Relaxed surfaces of CuRuO4 (Cmmm)

Miller indices refer to the conventional cell with roughly a = 6.4 Å, b = 6.3 Å, c = 3.0 Å. A slab's termination, or an adsorbate's site, needn't be the most stable one. Unless it was free, the lattice is the bulk crystal's, which may come from another functional.

A (131) slab (8 Cu, 32 O and 8 Ru atoms), relaxed in r2SCAN+rVV10:
48
Lattice="5.3928 0 0 1.9328 6.7209 0 0 0 28.8594" pbc="T T F"
O 5.703 5.842 7.203
O 4.872 1.418 8.163
Ru 6.396 6.458 8.598
O 3.864 4.156 8.805
Cu 5.375 3.05 8.873
O 6.626 4.434 9.068
O 2.619 6.334 9.59
O 5.215 6.605 9.921
Ru 2.806 4.388 10.198
Cu 1.796 1.066 10.319
O 5.712 2.194 10.544
O 3.009 2.482 10.673
O 4.416 4.349 11.429
O 1.777 4.742 11.649
Cu 5.509 5.814 11.94
Ru 4.529 2.468 11.963
O 1.949 0.175 12.169
O 4.709 0.559 12.383
O 0.75 2.433 13.125
O 3.469 2.728 13.366
Ru 0.916 0.537 13.608
Cu 1.879 3.896 13.578
O 5.702 5.077 13.872
O 3.025 5.313 14.089
O 2.465 0.5 14.777
O 5.181 0.737 14.994
Cu 3.612 1.918 15.288
Ru 4.575 5.277 15.258
O 2.022 3.086 15.5
O 4.741 3.381 15.741
O 6.175 5.255 16.483
O 3.541 5.639 16.696
Cu 5.374 -0.001 16.926
Ru 0.962 3.346 16.903
O 3.714 1.072 17.217
O 1.075 1.465 17.437
O 2.482 3.332 18.193
O 5.171 3.62 18.322
Cu 3.695 4.748 18.547
Ru 2.685 1.426 18.668
O 2.209 5.929 18.945
O 4.805 6.201 19.276
O 4.258 1.38 19.799
Cu 5.508 2.764 19.993
O 1.626 1.658 20.061
Ru 6.421 6.077 20.268
O 6.011 4.396 20.703
O 7.113 6.692 21.663

A (100) slab (8 Cu, 32 O and 8 Ru atoms), relaxed in r2SCAN+rVV10:
48
Lattice="6.1538 0 0 3.0769 6.1918 0 0 0 26.295" pbc="T T F"
O 3.077 6.104 7.178
O 6.154 6.103 7.178
O 4.615 4.129 8.23
O 7.692 4.129 8.23
O 1.538 1.689 8.334
O 4.615 1.689 8.334
Ru 4.615 5.973 8.313
Ru 7.692 5.973 8.313
Cu 3.077 2.876 8.463
Cu 6.154 2.876 8.463
O 3.077 6.023 9.557
O 6.154 6.022 9.557
O 3.077 3.064 10.425
O 6.154 3.064 10.425
O 1.538 1.195 11.491
O 4.615 1.195 11.491
Cu 3.077 6.096 11.496
Cu 6.154 6.096 11.496
Ru 1.538 3.005 11.639
Ru 4.615 3.005 11.639
O 4.615 4.831 11.585
O 7.692 4.831 11.585
O 3.077 2.986 12.865
O 6.154 2.986 12.865
O 3.077 6.164 13.43
O 6.154 6.164 13.43
O 4.615 4.319 14.71
O 7.692 4.319 14.71
Ru 4.615 6.145 14.656
Ru 7.692 6.145 14.656
O 1.538 1.764 14.804
O 4.615 1.764 14.804
Cu 3.077 3.054 14.799
Cu 6.154 3.054 14.799
O 3.077 6.086 15.87
O 6.154 6.086 15.87
O 3.077 3.127 16.738
O 6.154 3.127 16.738
Cu 3.077 0.082 17.832
Cu 6.154 0.082 17.832
O 1.538 1.269 17.961
O 4.615 1.269 17.961
Ru 4.616 3.177 17.982
Ru 7.692 3.177 17.982
O 4.615 5.02 18.065
O 7.692 5.02 18.065
O 3.077 3.047 19.117
O 6.154 3.046 19.117

A (111) slab (6 Cu, 24 O and 6 Ru atoms), relaxed in r2SCAN+rVV10:
36
Lattice="4.3902 0 0 -0.0627 5.3924 0 0 0 28.6234" pbc="T T F"
O 3.143 0.034 6.639
O 3.092 2.789 7.458
O 0.835 3.823 7.848
Ru 2.487 4.433 7.853
Cu 0.181 1.973 8.141
O 1.534 0.812 8.672
O 3.133 4.564 9.584
O 3.698 1.814 9.874
Ru 2.253 0.839 10.447
Cu 0.05 3.462 10.538
O 1.451 2.402 11.21
O 1.007 5.079 11.165
O 3.127 0.993 12.288
O 3.433 3.71 12.303
Cu 0.002 5.275 13.037
Ru 2.287 2.541 13.058
O 0.927 1.551 13.697
O 1.334 4.176 13.82
O 3.112 2.731 14.785
O 3.519 5.356 14.908
Ru 2.159 4.365 15.547
Cu 0.054 1.632 15.568
O 1.381 0.522 16.317
O 1.013 3.197 16.302
O 3.439 1.827 17.44
O 2.995 4.504 17.395
Cu 0.006 3.445 18.067
Ru 2.256 0.675 18.159
O 0.748 5.093 18.731
O 1.313 2.343 19.022
O 2.974 0.702 19.933
Cu 4.265 4.933 20.463
Ru 1.959 2.474 20.753
O 3.611 3.083 20.758
O 1.354 4.118 21.146
O 1.366 1.481 21.967

A (311) slab (8 Cu, 32 O and 8 Ru atoms), relaxed in r2SCAN+rVV10:
48
Lattice="5.3928 0 0 -1.8307 6.6674 0 0 0 26.992" pbc="T T F"
O -0.133 4.561 6.94
O 0.151 0.805 7.359
O 2.766 4.91 7.562
Cu -0.064 2.764 7.661
Ru -0.657 6.063 7.704
O 2.705 0.283 7.848
O 3.813 2.712 8.839
O 1.184 3.113 9.097
Ru 2.7 4.198 9.181
Cu 3.66 0.838 9.38
O -0.973 5.399 9.387
O 1.805 5.646 9.957
O 1.881 0.935 10.393
O 4.749 1.227 10.861
Ru 1.051 2.373 11.047
Cu 0.119 5.693 10.997
O 2.611 3.445 11.15
O -0.092 3.736 11.374
O -1.506 5.751 12.163
O 1.199 6.052 12.534
Ru 4.633 0.475 12.635
Cu 3.733 3.807 12.653
O 0.884 1.632 12.806
O 3.66 1.879 13.207
O 2.067 3.859 13.788
O -0.551 4.106 14.188
Cu 1.993 1.93 14.342
Ru 1.094 5.262 14.359
O 2.696 6.354 14.46
O 0.009 6.654 14.831
O 0.426 2.002 15.621
O 3.116 2.293 15.845
Ru -0.717 3.365 15.948
Cu 0.214 0.045 15.998
O 0.978 4.511 16.133
O 3.845 4.802 16.602
O 3.922 0.091 17.038
O 1.306 0.338 17.608
Cu 2.066 4.9 17.615
Ru 3.027 1.54 17.814
O 4.542 2.624 17.898
O 1.913 3.025 18.156
O 3.021 5.454 19.146
Cu 0.398 2.974 19.334
Ru -0.841 6.342 19.291
O 2.961 0.828 19.433
O 0.182 4.933 19.637
O 0.467 1.177 20.055

A (010) slab (8 Cu, 32 O and 8 Ru atoms), relaxed in r2SCAN+rVV10:
48
Lattice="6.1538 0 0 3.0769 6.2801 0 0 0 27.3369" pbc="T T F"
O 1.546 0.258 7.219
O 7.7 5.948 7.235
Ru 4.623 0.074 8.867
O 3.155 1.304 8.902
O 6.091 1.304 8.901
Ru 4.623 6.216 8.87
O 3.155 4.996 8.977
O 6.091 4.996 8.976
Cu 3.121 3.144 9.23
Cu 6.125 3.144 9.231
O 1.546 3.14 10.315
O 4.623 3.121 10.34
O 1.546 0.193 10.688
O 7.7 6.205 10.703
Cu 3.088 0.036 12.015
Cu 6.159 0.036 12.015
Ru 7.7 3.176 12.143
O 3.096 4.406 12.075
O 6.151 4.406 12.075
O 3.093 1.944 12.165
O 6.154 1.944 12.165
Ru 4.623 3.179 12.181
O 1.546 0.006 13.316
O 4.623 0.003 13.351
O 7.7 3.253 13.931
O 4.623 3.25 13.965
Ru 1.546 0.077 15.1
Ru 4.623 0.08 15.138
O 3.077 1.312 15.116
O 6.17 1.312 15.116
O 3.096 5.13 15.206
O 6.151 5.13 15.206
Cu 3.082 3.219 15.267
Cu 6.165 3.219 15.267
O 4.623 3.063 16.594
O 7.7 3.331 16.578
O 1.547 0.135 16.941
O 4.623 0.116 16.967
Cu 3.049 0.112 18.05
Cu 6.198 0.112 18.051
O 3.155 4.54 18.304
O 6.091 4.54 18.305
O 3.014 1.952 18.38
O 6.232 1.952 18.38
Ru 7.7 3.182 18.415
Ru 4.623 3.32 18.411
O 7.7 3.587 20.046
O 4.623 2.998 20.062

A (221) slab (12 Cu, 48 O and 12 Ru atoms, net moment 0.7 μB), relaxed in r2SCAN+rVV10:
72
Lattice="7.5593 0 0 -0.0728 8.8575 0 0 0 25.4139" pbc="T T F"
O 7.314 1.69 6.644
O 6.81 5.79 6.937
Cu 5.632 4.596 7.754
O 1.812 5.772 8.075
Ru 0.118 2.052 8.231
O 1.822 1.438 8.317
O 5.768 2.889 8.336
Ru 0.172 6.423 8.317
O 5.621 7.498 8.474
O 0.718 3.664 8.75
O 4.29 5.207 8.893
O 0.671 8 8.939
O 4.301 0.814 8.994
Cu 2.55 4.395 9.089
Cu 2.563 0.008 9.18
O 6.89 1.245 9.723
O 6.857 5.753 9.829
Ru 4.997 6.696 9.909
Ru 4.993 2.107 9.954
O 3.257 2.997 10.147
O 3.233 7.386 10.066
O 1.701 5.291 10.762
O 1.804 0.769 10.873
Cu 0.012 4.352 10.919
Cu -0.018 8.776 10.911
O 5.832 3.402 10.967
O 5.769 7.846 11.109
O 4.302 1.298 11.606
O 4.265 5.662 11.559
Ru 2.526 2.158 11.808
Ru 2.543 6.505 11.815
O 0.78 2.983 11.943
O 0.705 7.402 11.975
O 6.83 0.916 12.534
Cu 5.056 4.321 12.669
O 6.838 5.226 12.682
O 3.207 7.9 12.725
Cu 5.005 8.811 12.703
O 3.306 3.382 12.857
O 1.786 1.298 13.44
O 1.793 5.704 13.38
Ru 0.021 2.123 13.6
Ru -0.042 6.625 13.552
O 5.829 3.002 13.794
O 5.818 7.492 13.815
O 4.295 5.327 14.246
O 4.334 0.889 14.414
O 0.785 3.481 14.529
Cu 2.556 4.362 14.492
Cu 2.508 8.786 14.456
O 0.816 7.799 14.614
O 6.865 1.284 15.231
O 6.837 5.737 15.319
Ru 5.115 2.188 15.456
Ru 5.089 6.424 15.474
O 3.263 7.426 15.59
O 3.297 3.043 15.724
Cu 0.048 4.264 16.208
Cu -0.064 8.722 16.245
O 1.815 0.688 16.285
O 1.853 5.172 16.304
O 5.904 3.44 16.403
O 5.791 7.889 16.535
O 4.45 5.573 16.881
O 4.42 1.389 17.062
Ru 2.363 6.697 17.061
Ru 2.436 2.112 17.161
O 0.876 2.988 17.268
O 0.778 7.434 17.33
Cu 4.488 8.56 17.685
O 3.361 7.277 18.419
O 2.75 1.896 18.805
